Relaxed structures: Cu3Ir on amorphous ZrO2

The learned potential PET-MAD made the oxide and the electrode by melting and quenching. DFT then relaxed the atoms toward forces of 0.1 eV/Å.

A periodic stack of oxide and electrode (Cu74Ir24O84Zr42), relaxed in r2SCAN:
224
Lattice="10.5 0 0 0 10.5 0 0 0 26.4754" pbc="T T T"
Zr 3.651 2.729 0.064
Zr 1.348 6.223 0.278
Zr 9.666 9.526 0.647
Zr 10.301 2.548 0.779
O 8.314 7.784 0.769
Zr 7.038 1.236 0.966
O 0.779 4.446 1.016
O 0.515 0.574 1.231
O 3.771 0.592 1.182
O 5.479 2.888 1.185
O 0.494 7.949 1.213
O 5.268 8.305 1.224
O 8.214 3.002 1.345
O 7.959 10.041 1.734
Zr 6.988 4.636 1.785
O 5.149 5.805 1.827
O 2.803 2.772 1.992
O 2.388 6.244 2.163
O 2.834 8.916 2.213
Zr 2.161 0.331 2.456
Zr 7.362 8.132 2.462
O 0.068 2.789 2.822
Zr 4.144 7.393 2.8
O 7.889 6.075 2.894
O 6.189 1.074 2.962
Zr 1.625 4.303 3.018
Zr 4.63 2.555 3.2
Zr 1.139 7.782 3.252
O 6.302 3.911 3.608
O 0.256 5.888 3.556
O 9.037 8.287 3.628
O 0.843 9.775 3.682
O 3.559 4.237 3.943
O 5.804 7.956 3.904
O 8.84 0.813 4.109
O 3.183 1.104 4.052
O 2.854 7.552 4.434
Zr 9.172 6.427 4.691
Zr 9.864 2.551 4.762
Zr 6.839 0.809 4.895
O 1.252 3.552 4.894
O 5.205 2.201 5.209
O 8.988 4.458 5.25
Zr 9.83 9.843 5.192
O 0.247 7.771 5.438
Zr 6.738 4.173 5.549
O 7.756 9.504 5.609
O 7.207 6.349 5.715
O 5.288 10.109 5.744
O 0.245 1.104 5.829
O 7.796 2.389 5.756
Zr 3.085 4.008 5.929
Zr 3.586 0.688 6.009
Zr 6.114 8.17 6.052
O 5.013 4.621 6.429
O 2.176 5.652 6.427
Zr 2.388 7.676 6.531
O 2.292 9.765 6.489
O 4.366 7.684 6.858
O 2.972 2.312 7.027
Cu 9.444 4.343 7.266
Cu 10.18 7.5 7.442
Cu 0.385 2.03 7.53
Cu 8.341 1.966 7.7
Cu 7.933 6.405 7.672
Ir 8.473 9.492 7.682
Cu 1.161 5.134 7.964
Cu 1.029 9.716 8.081
Cu 5.39 3.936 8.15
Cu 6.605 8.238 8.745
Cu 4.145 7.658 8.939
Cu 7.748 3.967 9.033
Ir 6.346 1.526 9.112
Cu 2.475 3.14 9.058
Cu 9.661 0.685 9.181
Ir 9.671 5.921 9.409
Ir 1.525 7.361 9.387
Ir 10.242 3.315 9.517
Cu 6.216 5.873 9.552
Cu 5.154 9.941 9.574
Cu 1.479 0.966 9.691
Cu 3.819 5.311 9.654
Ir 9.863 8.7 9.687
Cu 2.812 9.472 10.091
Cu 7.649 10.02 10.253
Ir 3.86 1.443 10.523
Ir 5.549 3.462 10.492
Ir 1.427 5.046 10.466
Cu 7.945 7.376 10.481
Cu 8.291 2.06 10.645
Cu 5.61 7.865 10.937
Cu 7.886 5.067 11.289
Ir 3.16 7.115 11.445
Cu 10.264 0.443 11.507
Cu 6.199 1.018 11.626
Ir 1.307 2.553 11.608
Cu 0.978 8.602 11.685
Ir 3.436 3.892 11.784
Cu 9.912 6.588 11.922
Cu 4.424 9.789 11.925
Cu 5.375 5.572 11.983
Cu 9.006 9.004 12.162
Cu 2.095 0.27 12.264
Ir 9.608 3.446 12.387
Cu 7.036 3.103 12.494
Cu 7.395 7.161 12.738
Cu 1.295 4.973 12.873
Cu 8.47 1.041 12.995
Cu 4.117 1.572 13.043
Cu 6.764 9.573 13.007
Cu 5.037 7.62 13.27
Ir 2.755 8.604 13.506
Cu 7.023 5.056 13.721
Cu 3.394 5.831 13.788
Cu 4.971 3.713 13.9
Cu 0.262 9.695 13.867
Cu 0.224 1.699 13.961
Cu 2.444 2.986 13.994
Cu 0.834 7.143 13.998
Cu 6.336 1.418 14.103
Ir 9.589 5.269 14.148
Cu 9.052 7.871 14.441
Ir 4.693 9.993 14.481
Cu 8.271 3.021 14.708
Cu 2.299 0.442 14.778
Cu 6.613 7.991 14.988
Cu 8.182 10.17 15.061
Ir 1.39 4.97 15.341
Cu 5.352 5.858 15.293
Cu 4.135 7.887 15.673
Ir 4.381 1.801 15.834
Cu 1.769 8.687 15.798
Ir 7.876 5.765 15.909
Cu 6.218 3.731 16.101
Ir 3.646 4.209 16.087
Ir 1.532 2.35 16.256
Cu 6.952 1.448 16.359
Cu 10.386 6.881 16.443
Cu 10.149 9.532 16.421
Ir 9.547 1.602 16.458
Ir 9.88 4.116 16.542
Cu 5.912 9.685 16.617
Cu 2.479 6.596 16.873
Ir 8.17 8.168 16.921
Cu 3.313 10.286 17.047
Cu 6.119 6.901 17.41
Cu 1.062 0.387 17.817
Cu 8.251 10.474 17.79
Cu 7.987 2.976 17.934
Cu 1.752 4.453 17.879
Cu 4.326 5.463 18.01
Cu 5.326 0.958 18.141
Cu 4.148 8.186 18.07
Cu 3.068 2.273 18.175
Cu 8.662 5.809 18.163
Cu 1.623 8.519 18.168
Cu 0.15 2.689 18.574
Cu 6.522 8.937 18.743
O 6.933 3.54 19.471
O 4.876 5.501 19.862
O 5.704 0.81 20.08
O 3.625 2.405 20.102
O 8.657 5.71 20.078
O 1.249 7.623 20.057
O 2.126 5.132 20.264
Zr 6.729 6.583 20.282
Zr 0.208 5.892 20.377
O 0.042 3.659 20.498
O 8.479 1.613 20.572
Zr 5.294 3.531 20.616
O 7.177 8.543 20.563
Zr 3.382 6.868 20.682
Zr 0.991 9.621 20.743
Zr 8.484 3.535 20.884
O 1.699 0.978 21.035
O 3.136 9.095 20.982
Zr 7.397 0.066 21.084
Zr 3.939 0.41 21.067
Zr 2.002 3.178 21.224
O 9.534 9.668 21.234
O 5.237 7.236 21.617
O 6.769 4.891 21.695
O 3.77 4.155 21.993
O 6.061 2.565 22.321
O 10.404 5.966 22.278
O 5.641 10.207 22.439
O 2.929 6.709 22.65
O 3.495 1.274 22.843
O 0.993 8.935 22.828
O 8.907 3.384 22.904
O 7.989 0.388 23.161
O 1.515 3.603 23.213
Zr 5.808 8.227 23.248
Zr 9.494 9.439 23.276
O 7.875 8.107 23.385
Zr 6.51 4.295 23.679
Zr 3.224 4.817 23.831
O 10.497 0.731 23.887
Zr 5.443 1.315 23.977
Zr 10.187 4.921 24.018
O 8.121 5.467 24.08
O 5.123 5.795 24.107
Zr 2.321 8.031 24.115
O 4.119 8.966 24.12
Zr 1.969 1.027 24.342
Zr 8.862 1.91 24.336
O 4.572 3.263 24.496
O 1.617 6.014 24.634
O 6.966 2.538 24.815
O 3.882 1.029 25.274
O 9.891 3.344 25.349
Zr 8.142 7.106 25.344
O 6.126 7.811 25.282
O 9.55 8.833 25.252
O 2.034 9.779 25.326
O 9.97 6.147 25.686
O 6.045 0.222 25.941
O 1.731 2.272 25.892
O 3.421 4.829 26.132
O 3.182 7.53 26.086
O 8.906 1.008 26.298
Zr 4.995 6.362 26.307
Zr 4.166 9.603 26.343
O 6.879 5.486 26.386

A periodic stack of oxide and electrode (Cu74Ir24O84Zr42), relaxed in r2SCAN:
224
Lattice="10.5 0 0 0 10.5 0 0 0 26.8257" pbc="T T T"
O 7.884 7.306 0.15
Zr 1.477 3.637 0.212
O 7.607 9.886 0.242
Zr 8.914 3.329 0.532
O 2.529 1.799 0.617
O 10.366 4.942 0.996
O 10.364 7.464 1.131
O 2.673 6.875 1.211
O 7.862 1.793 1.447
O 0.043 2.439 1.356
O 7.687 4.68 1.46
Zr 8.815 8.853 1.504
O 5.328 1.76 1.645
O 2.972 4.096 1.558
O 5.421 5.651 1.716
O 0.2 9.968 1.66
Zr 1.842 8.675 1.892
O 3.215 10.188 2.205
Zr 3.492 2.261 2.43
Zr 3.608 5.751 2.71
Zr 10.391 6.074 2.738
Zr 10.257 1.03 2.895
O 7.864 7.601 2.873
O 8.595 10.126 3.116
Zr 6.858 5.502 3.243
Zr 6.914 1.599 3.254
O 1.711 1.696 3.364
O 0.565 7.909 3.54
O 3.151 7.891 3.544
O 6.141 10.2 3.493
O 6.185 3.583 3.65
O 1.591 5.444 3.581
O 8.838 2.235 3.78
O 8.983 5.326 3.925
O 3.533 3.907 4.047
Zr 4.236 9.694 3.953
O 5.033 6.072 4.126
O 4.131 1.336 4.309
Zr 7.5 8.843 4.585
O 0.099 0.519 4.959
O 7.12 6.539 5.23
Zr 1.954 1.259 5.301
Zr 1.695 7.797 5.25
O 2.653 9.814 5.277
O 6.77 2.003 5.425
Zr 5.04 3.091 5.394
Zr 1.922 4.485 5.446
O 5.445 8.607 5.383
O 0.569 3.055 5.515
O 9.084 8.06 5.721
Zr 9.061 2.171 5.83
O 8.07 10.401 5.818
O 0.499 6.02 5.876
Zr 8.964 5.943 5.967
O 3.095 6.369 6.019
Zr 5.227 6.612 6.105
O 3.052 2.833 6.29
O 8.605 4.027 6.549
O 5.429 4.611 6.604
O 0.945 8.696 6.859
Cu 6.58 0.817 6.954
Zr 9.646 9.631 7.018
O 9.815 1.157 7.383
Cu 4.929 9.564 7.532
Cu 2.767 6.013 8.041
Cu 3.312 2.773 8.21
Cu 5.817 3.717 8.436
Cu 0.438 5.252 8.369
Cu 7.762 7.159 8.389
Cu 8.46 4.562 8.475
Cu 7.075 9.471 8.504
Cu 0.781 7.668 8.628
Cu 8.361 1.364 8.7
Cu 5.395 7.349 8.767
Cu 3.157 8.441 8.782
Cu 3.359 0.374 9.061
Ir 5.728 1.248 9.236
Ir 9.255 8.949 9.645
Cu 4.452 5.267 9.708
Cu 1.165 9.857 9.657
Ir 2.087 4.325 9.954
Ir 9.444 6.409 10.027
Cu 5.096 9.409 9.995
Ir 1.63 1.789 10.083
Cu 6.81 5.641 10.086
Cu 7.41 3.033 10.262
Ir 10.077 3.54 10.265
Cu 2.372 6.749 10.345
Ir 4.13 2.889 10.532
Ir 9.821 0.996 10.746
Ir 7.48 0.018 10.762
Cu 7.233 7.977 10.963
Cu 4.777 7.217 11.181
Cu 3.004 8.945 11.207
Cu 0.525 8.036 11.328
Cu 3.429 0.721 11.789
Ir 5.795 1.559 11.91
Ir 8.464 4.865 11.866
Ir 0.53 5.431 11.936
Cu 3.598 5.178 12.008
Cu 5.972 4.132 12.067
Cu 1.233 10.427 12.061
Ir 1.492 3.083 12.296
Cu 9.336 9.505 12.332
Ir 5.445 9.428 12.44
Cu 8.152 2.512 12.584
Cu 6.593 6.399 12.678
Cu 2.28 7.147 12.797
Cu 9.078 7.142 12.847
Cu 10.252 1.337 13.248
Ir 3.892 2.872 13.198
Cu 7.59 0.317 13.278
Cu 4.551 7.245 13.634
Cu 3.063 9.408 13.61
Cu 0.68 8.892 13.825
Ir 9.998 3.922 13.893
Cu 7.159 8.454 13.924
Cu 2.38 4.864 14.08
Cu 4.705 0.628 14.199
Cu 7.463 4.649 14.181
Cu 4.883 4.853 14.307
Cu 6.307 2.506 14.367
Ir 0.445 6.425 14.496
Cu 1.883 2.34 14.662
Cu 9.055 9.498 14.94
Ir 8.708 1.856 15.119
Cu 6.338 6.61 15.207
Cu 2.677 7.493 15.182
Cu 6.828 0.135 15.446
Cu 0.422 0.472 15.437
Cu 8.711 7.058 15.393
Cu 4.785 8.922 15.394
Cu 2.818 0.142 15.824
Cu 4.304 2.444 15.761
Ir 0.815 4.326 16.07
Cu 0.64 8.467 16.183
Ir 8.589 4.231 16.32
Cu 3.333 4.495 16.409
Ir 5.959 4.438 16.573
Cu 6.907 8.584 16.582
Cu 4.488 6.735 16.704
Cu 5.05 0.349 16.889
Cu 6.943 2.111 16.954
Cu 8.65 0.147 17.109
Ir 2.059 2.246 17.164
Ir 10.055 2.262 17.281
Cu 10.038 6.137 17.288
Cu 2.002 6.322 17.278
Cu 2.888 8.689 17.327
Cu 7.512 6.328 17.43
Cu 9.118 8.372 17.53
Ir 0.769 10.41 17.92
Cu 4.766 2.565 18.161
Cu 3.233 0.516 18.384
Cu 0.825 4.209 18.507
Cu 4.474 5.034 18.499
Cu 0.777 7.995 18.541
Cu 7.41 3.996 18.561
Cu 9.379 0.902 19.34
Cu 1.171 1.861 19.505
O 4.014 10.077 19.787
O 7.098 8.446 19.963
O 3.413 4.806 20.109
O 5.17 2.566 20.223
Zr 2.038 6.273 20.223
O 0.634 4.775 20.323
Zr 9.042 8.554 20.337
O 7.958 3.598 20.371
O 0.715 8.093 20.646
Zr 5.35 8.967 20.732
Zr 2.155 9.681 20.75
O 3.427 7.722 20.775
O 8.867 10.499 20.967
O 8.833 6.538 21.119
O 2.078 1.396 21.238
Zr 3.462 3.065 21.161
Zr 9.406 4.626 21.26
Zr 6.414 3.163 21.695
O 6.224 10.3 22.011
O 5.66 7.371 22.17
O 1.986 6.153 22.317
O 3.696 9.528 22.309
O 4.98 4.336 22.403
O 0.947 9.945 22.519
O 8.721 8.546 22.72
O 4.671 1.97 22.768
O 7.833 4.707 22.848
Zr 7.463 6.777 22.795
Zr 8.172 0.145 22.891
O 10.37 3.657 22.856
Zr 3.673 7.386 22.93
O 7.509 2.108 23.014
O 2.437 3.339 22.965
Zr 1.22 1.395 23.193
Zr 4.891 0.106 23.609
Zr 0.23 8.235 23.625
O 9.769 1.172 23.756
Zr 1.498 4.97 23.955
O 10.21 6.211 23.965
O 2.1 7.923 24.235
Zr 8.812 3.293 24.251
Zr 4.338 3.476 24.35
O 3.572 5.806 24.338
O 2.559 0.669 24.493
O 6.808 10.208 24.518
O 4.559 8.661 24.555
O 7.029 6.987 24.651
O 4.859 1.559 25.365
O 2.615 3.621 25.381
O 9.988 8.392 25.381
O 10.448 3.344 25.586
O 5.696 4.237 25.56
O 7.891 2.291 25.802
O 8.44 4.879 25.782
Zr 6.39 8.584 25.846
O 1.393 5.816 25.925
Zr 3.099 7.19 26
Zr 9.808 6.465 26.128
Zr 3.285 0.299 26.402
O 5.091 7.095 26.515
Zr 6.539 5.602 26.722
O 2.358 9.025 26.69
Zr 6.497 1.111 26.788
O 5.111 9.998 26.798

A periodic stack of oxide and electrode (Cu74Ir24O84Zr42), relaxed in r2SCAN:
224
Lattice="10.5 0 0 0 10.5 0 0 0 26.4991" pbc="T T T"
Zr 4.233 0.544 0.032
O 2.584 2.13 0.073
O 5.184 2.47 0.102
O 5.142 5.411 0.059
Zr 7.245 9.424 0.117
Zr 7.308 2.189 0.283
O 9.216 3.164 0.273
Zr 3.456 4.12 0.256
O 1.207 8.143 0.555
O 0.451 0.765 0.763
O 8.342 0.572 0.954
O 9.16 8.742 0.966
O 2.45 5.709 1.11
O 7.453 5.977 1.097
O 2.814 10.159 1.063
O 5.913 0.163 1.17
O 10.225 5.801 1.579
Zr 5.474 6.657 1.625
O 0.998 3.328 1.743
O 4.15 8.112 1.935
O 6.765 8.314 1.972
Zr 2.043 1.505 2.124
O 7.179 3.043 2.127
O 3.676 3.771 2.338
Zr 9.415 3.767 2.272
Zr 8.711 7.108 2.382
Zr 2.125 8.496 2.368
Zr 9.618 10.398 2.437
O 4.072 1.216 2.459
Zr 5.138 9.796 2.949
Zr 1.927 4.921 3.045
O 1.163 10.353 3.045
Zr 5.397 2.643 3.06
O 9.689 1.909 3.172
O 10.263 8.354 3.187
O 8.388 5.163 3.33
O 5.521 5.926 3.427
O 2.029 6.858 3.601
O 6.148 0.854 3.902
O 3.355 9.528 3.889
O 0.114 4.279 4.078
O 8.546 10.042 4.11
O 1.979 2.053 4.228
O 8.219 7.289 4.483
O 5.892 8.887 4.719
O 5.172 3.212 4.914
O 2.633 4.82 5.018
Zr 2.14 0.062 5.125
Zr 5.914 6.87 5.099
Zr 10.387 2.377 5.167
Zr 8.981 5.376 5.225
Zr 9.841 8.614 5.239
O 0.103 0.381 5.522
Zr 7.109 10.323 5.477
O 8.651 3.379 5.748
O 1.439 8.671 5.717
O 10.454 6.612 5.774
O 4.165 7.025 5.881
Zr 3.174 3.096 6.008
Zr 2.219 6.693 5.981
O 3.477 1.058 6.238
O 6.993 5.462 6.159
O 1.18 2.977 6.576
Zr 6.521 3.367 6.592
O 8.358 9.077 6.571
O 6.871 1.393 6.661
O 4.599 3.699 7.33
Cu 1.349 9.11 7.643
Cu 3.223 0.313 7.99
Cu 6.768 6.056 8.236
Cu 8.348 8.081 8.259
Cu 3.221 4.679 8.355
Cu 1.052 3.341 8.515
Cu 0.283 5.753 8.588
Cu 8.384 4.121 8.664
Ir 7.104 1.72 8.817
Ir 2.365 7.057 8.784
Cu 4.501 8.777 8.782
Cu 1.012 0.854 8.853
Cu 9.229 10.301 8.864
Cu 6.748 9.741 9.183
Cu 5.778 3.992 9.288
Cu 9.522 2.07 9.438
Cu 3.296 2.558 9.693
Ir 4.535 6.373 9.657
Cu 4.879 0.607 9.75
Cu 0.133 8.042 9.774
Ir 8.739 6.265 9.892
Ir 2.247 9.465 9.879
Ir 6.609 7.534 10.315
Cu 1.877 4.946 10.382
Cu 10.047 4.175 10.459
Cu 1.169 2.349 10.792
Cu 7.695 3.099 10.754
Cu 8.587 9.019 10.789
Cu 0.196 0.027 11.083
Cu 4.112 4.473 11.05
Cu 7.11 0.646 11.175
Cu 4.39 9.112 11.224
Cu 5.364 2.453 11.272
Cu 3.03 0.826 11.375
Cu 6.719 5.119 11.463
Cu 2.405 7.452 11.462
Cu 0.195 6.189 11.728
Cu 9.495 2.108 11.967
Ir 4.927 6.795 12.21
Cu 8.314 6.92 12.265
Cu 10.351 8.451 12.415
Cu 3.154 2.869 12.488
Cu 0.857 3.962 12.574
Ir 6.596 8.887 12.585
Cu 5.117 0.449 12.662
Cu 8.842 4.449 12.681
Cu 1.976 9.656 12.662
Cu 2.626 5.506 12.811
Cu 8.742 10.376 12.763
Cu 7.183 2.426 13.027
Cu 0.983 1.472 13.17
Cu 5.186 4.314 13.158
Cu 1.648 7.642 13.895
Ir 4.083 8.846 13.865
Cu 3.158 0.919 14.092
Ir 6.854 6.149 14.206
Cu 9.881 6.215 14.156
Cu 8.567 8.291 14.189
Cu 9.173 1.609 14.344
Cu 5.139 2.183 14.32
Cu 6.925 0.316 14.405
Cu 10.424 9.981 14.448
Ir 4.16 6.259 14.652
Ir 2.957 3.808 14.759
Ir 0.139 3.698 14.89
Ir 8.011 3.849 15.012
Cu 6.259 8.462 15.194
Cu 1.61 5.891 15.43
Ir 2.065 9.629 15.581
Ir 5.508 4.277 15.687
Ir 1.387 1.68 15.788
Ir 4.839 0.035 15.886
Cu 8.387 9.712 16.047
Cu 0.045 7.939 16.174
Ir 8.085 7.037 16.415
Ir 3.923 8.094 16.402
Ir 6.639 2.028 16.455
Cu 3.91 2.366 16.576
Ir 9.261 2.28 16.742
Ir 9.866 5.338 16.656
Cu 1.593 3.96 17.019
Cu 3.554 5.377 17.036
Cu 5.768 6.408 16.96
Ir 0.032 10.417 17.215
Cu 7.535 4.648 17.418
Cu 2.848 0.514 17.583
Cu 1.444 6.395 17.746
Cu 6.264 8.819 17.686
Cu 1.986 8.809 18.032
Cu 7.972 0.36 18.056
Cu 5.189 3.797 18.136
Cu 5.372 0.794 18.254
Cu 0.949 2.042 18.255
Cu 8.848 8.595 18.258
Cu 9.832 3.87 18.611
Cu 4.155 7.262 18.592
Cu 7.521 2.613 18.736
Cu 7.254 6.723 18.921
O 1.357 6.06 19.663
O 10.409 2.279 19.934
O 4.36 3.802 19.925
O 1.97 9.567 19.96
Zr 0.143 10.492 19.984
O 4.753 0.611 20.118
O 9.781 8.528 20.079
Zr 3.924 9.31 20.336
Zr 3.042 5.235 20.429
O 7.198 3.12 20.516
O 4.019 7.066 20.502
O 6.858 6.105 20.817
Zr 10.488 6.758 20.885
Zr 5.342 2.368 21.007
Zr 7.881 8.887 21.142
O 9.656 4.891 21.389
O 5.759 8.707 21.442
O 8.909 0.048 21.527
O 1.676 4.292 21.716
O 1.013 0.959 21.768
Zr 0.127 2.915 21.795
Zr 7.691 4.52 21.855
O 1.383 7.417 22.113
Zr 5.391 6.697 22.206
O 8.943 7.492 22.192
O 3.763 2.345 22.403
O 3.815 5.446 22.377
O 3.422 9.796 22.381
O 5.943 3.769 22.611
O 6.228 1.117 22.669
O 8.856 2.666 22.794
Zr 2.447 1.027 23.159
O 7.359 9.261 23.207
Zr 8.39 0.736 23.521
O 7.046 6.046 23.509
O 4.431 7.846 23.608
Zr 5.345 9.763 23.553
Zr 2.453 4.533 23.658
Zr 2.313 8.11 23.675
O 1.312 2.715 23.78
Zr 5.496 2.562 24.165
Zr 8.69 7.636 24.189
O 4.19 0.897 24.458
O 1.838 9.954 24.559
O 3.953 3.835 24.718
O 2.3 6.355 24.652
O 0.25 7.882 24.696
O 10.079 1.089 24.781
O 8.839 9.542 25.038
O 6.994 0.969 25.068
O 7.039 3.58 25.169
O 9.229 5.928 25.316
O 7.143 7.627 25.569
O 5.302 9.454 25.574
O 1.398 4.354 25.668
Zr 7.155 5.529 25.654
Zr 0.202 9.686 25.859
Zr 0.499 2.49 25.959
Zr 0.7 6.289 26.247

A periodic stack of oxide and electrode (Cu74Ir24O84Zr42), relaxed in r2SCAN:
224
Lattice="10.5 0 0 0 10.5 0 0 0 26.2388" pbc="T T T"
Zr 7.093 5.231 0.031
O 1.605 5.944 0.021
O 7.988 3.099 0.132
O 7.538 0.04 0.217
Zr 6.11 1.775 0.166
Zr 3.52 6.435 0.315
Zr 3.353 9.881 0.331
O 9.819 1.361 0.954
O 7.741 7.296 1.104
O 10.231 3.903 1.238
O 9.874 9.132 1.325
O 4.474 1.158 1.437
O 2.833 8.142 1.382
O 2.019 0.471 1.458
O 5.163 9.085 1.694
O 2.371 3.844 1.884
O 10.273 6.635 1.897
O 7.257 4.654 2.041
O 4.603 6.173 2.046
O 6.844 1.783 2.142
Zr 8.555 2.939 2.138
Zr 0.237 0.207 2.468
Zr 3.053 2.157 2.627
Zr 0.842 4.985 2.591
Zr 8.784 7.795 2.864
Zr 5.88 0.13 2.983
Zr 3.885 7.864 3.148
O 7.653 9.542 3.222
Zr 5.85 5.157 3.382
O 9.354 1.474 3.476
O 2.163 6.483 3.606
O 1.423 1.495 3.716
O 4.48 3.608 3.664
O 9.551 4.102 3.651
O 7.234 6.723 4.009
O 10.145 9.312 4.006
O 4.233 1.056 4.102
O 2.53 8.999 4.258
O 5.158 9.07 4.323
O 1.543 4.052 4.468
O 9.803 6.763 4.574
O 4.665 6.442 4.696
O 6.775 1.093 4.759
Zr 0.028 2.638 4.858
O 6.841 4.085 4.875
Zr 8.455 0.004 4.995
Zr 0.987 7.915 5.075
Zr 2.965 5.245 5.244
Zr 5.323 2.533 5.323
Zr 8.525 5.291 5.354
Zr 3.68 10.091 5.747
Zr 6.179 7.767 5.792
O 9.725 1.173 5.986
O 9.689 3.954 6.236
O 7.59 9.14 6.183
O 4.09 3.928 6.255
O 1.866 6.502 6.295
O 4.551 1.17 6.651
O 7.462 6.397 6.712
O 4.629 8.664 6.759
Cu 1.027 9.758 7.116
Cu 8.821 2.505 7.333
Cu 4.478 4.719 7.937
Cu 2.356 1.018 8.035
Cu 8.139 9.56 8.142
Cu 5.673 1.266 8.241
Cu 1.468 6.623 8.213
Cu 8.738 6.83 8.193
Cu 6.157 6.352 8.424
Cu 6.713 3.642 8.585
Cu 5.056 8.702 8.684
Cu 2.608 8.923 8.775
Ir 10.414 0.822 8.931
Cu 9.08 4.221 8.877
Ir 10.432 8.55 9.05
Ir 7.933 1.51 9.333
Cu 3.746 2.882 9.255
Cu 3.88 6.616 9.403
Cu 3.871 0.419 9.879
Cu 2.122 4.785 9.991
Ir 1.547 2.204 10.107
Ir 10.229 6.164 10.065
Cu 5.224 4.782 10.241
Cu 7.62 5.662 10.171
Ir 6.363 10.086 10.208
Cu 5.74 2.329 10.476
Ir 8.938 9.96 10.514
Cu 1.974 7.339 10.585
Cu 1.466 10.007 10.588
Cu 5.826 7.368 10.775
Cu 7.83 3.442 11.007
Ir 10.358 3.766 10.965
Cu 3.888 8.813 11.187
Cu 8.273 7.656 11.307
Cu 3.537 3.492 11.68
Cu 0.148 8.254 11.672
Cu 10.258 1.242 11.857
Cu 7.625 1.177 11.961
Ir 3.66 5.966 12.037
Cu 5.024 0.818 12.066
Ir 2.574 1.163 12.094
Cu 6.319 5.461 12.336
Cu 0.986 5.619 12.254
Cu 8.833 5.418 12.364
Ir 6.38 9.263 12.583
Cu 6.357 3.062 12.936
Cu 1.14 3.142 13.098
Ir 8.912 9.623 13.057
Cu 9.033 3.09 13.17
Cu 1.065 9.925 13.199
Ir 2.179 7.639 13.453
Cu 3.651 9.791 13.514
Cu 7.521 7.24 13.594
Cu 9.977 7.228 13.636
Ir 4.879 7.519 13.571
Cu 4.151 2.353 13.739
Cu 10.174 1.153 14.293
Cu 4.883 4.949 14.292
Cu 5.562 0.474 14.356
Cu 7.787 1.041 14.374
Ir 2.196 5.126 14.463
Cu 2.159 1.27 14.555
Ir 7.503 4.854 14.65
Cu 10.087 4.92 14.583
Cu 7.394 9.194 15.239
Ir 10.026 9.232 15.331
Ir 6.071 2.777 15.443
Cu 0.804 3.011 15.521
Ir 2.203 9.352 15.539
Cu 8.815 2.807 15.606
Ir 0.904 6.998 15.75
Cu 4.855 9.121 15.74
Ir 3.493 3.533 15.85
Cu 3.507 6.947 15.804
Ir 6.126 6.89 15.768
Ir 8.755 6.897 15.889
Cu 3.879 0.872 16.162
Cu 0.718 0.733 16.495
Cu 6.434 0.533 16.662
Cu 8.831 0.596 16.664
Cu 5.732 4.726 16.925
Cu 1.152 4.766 17.039
Cu 8.828 4.633 17.059
Cu 2.13 2.552 17.587
Cu 3.343 8.707 17.643
Cu 6.413 8.74 17.612
Cu 8.742 8.857 17.605
Cu 4.862 2.471 17.708
Cu 7.438 2.552 17.663
Cu 10.086 2.592 17.729
Cu 0.794 8.958 17.701
Cu 7.455 6.485 17.995
Ir 10.121 6.621 18.037
Cu 2.201 6.677 18.022
Cu 4.804 6.843 17.972
Cu 3.529 4.646 18.125
Cu 2.39 0.295 18.153
Cu 4.806 10.486 18.253
O 0.126 9.849 19.595
O 6.991 2.212 19.65
O 10.385 2.653 19.683
O 7.14 5.679 19.773
O 2.358 1.139 19.997
O 4.725 7.558 19.962
Zr 7.057 0.216 20.073
O 9.968 6.167 20.15
O 5.095 10.416 20.17
O 4.446 4.305 20.328
Zr 6.486 3.906 20.478
Zr 0.108 8.07 20.485
O 1.958 4.714 20.665
Zr 6.584 7.262 20.731
Zr 0.269 0.981 20.774
Zr 10.444 4.337 20.8
Zr 3.41 6.273 20.837
O 2.106 8.076 20.769
O 7.825 8.886 20.836
Zr 3.246 9.942 20.899
Zr 3.031 2.928 21.015
O 8.806 0.946 21.293
O 8.362 3.984 21.616
O 1.136 2.487 21.994
O 5.225 6.257 22.054
O 3.729 1.225 22.213
O 6.601 0.223 22.271
O 6.001 3.105 22.265
O 1.528 10.361 22.258
O 10.137 8.621 22.416
O 7.816 6.938 22.51
O 0.105 5.031 22.732
O 4.01 9.041 22.671
Zr 7.829 2.002 22.831
O 2.77 6.769 22.814
O 3.206 3.752 22.908
Zr 8.183 9.095 22.942
Zr 8.631 5.29 23.357
Zr 4.969 0.247 23.634
Zr 1.706 8.721 23.616
Zr 2.095 1.774 23.806
Zr 4.762 7.248 23.785
O 8.666 0.315 23.906
O 9.005 3.188 23.959
Zr 1.769 5.34 24.032
O 6.259 8.738 23.993
Zr 5.002 3.683 24.063
O 6.758 4.919 24.214
O 0.612 6.996 24.25
O 6.403 1.826 24.356
O 2.768 10.402 24.58
O 3.988 2.033 24.74
O 3.85 5.421 24.717
O 1.377 3.527 24.846
O 0.384 1.244 24.862
O 3.35 8.023 25.138
O 8.635 8.457 25.098
O 9.026 5.609 25.417
O 0.71 9.1 25.422
O 5.173 10.284 25.649
Zr 10.086 2.968 25.662
Zr 9.556 10.344 25.708
O 5.648 6.858 25.783
Zr 10.258 7.294 26.133
Zr 6.725 8.722 26.147
O 5.509 3.779 26.188
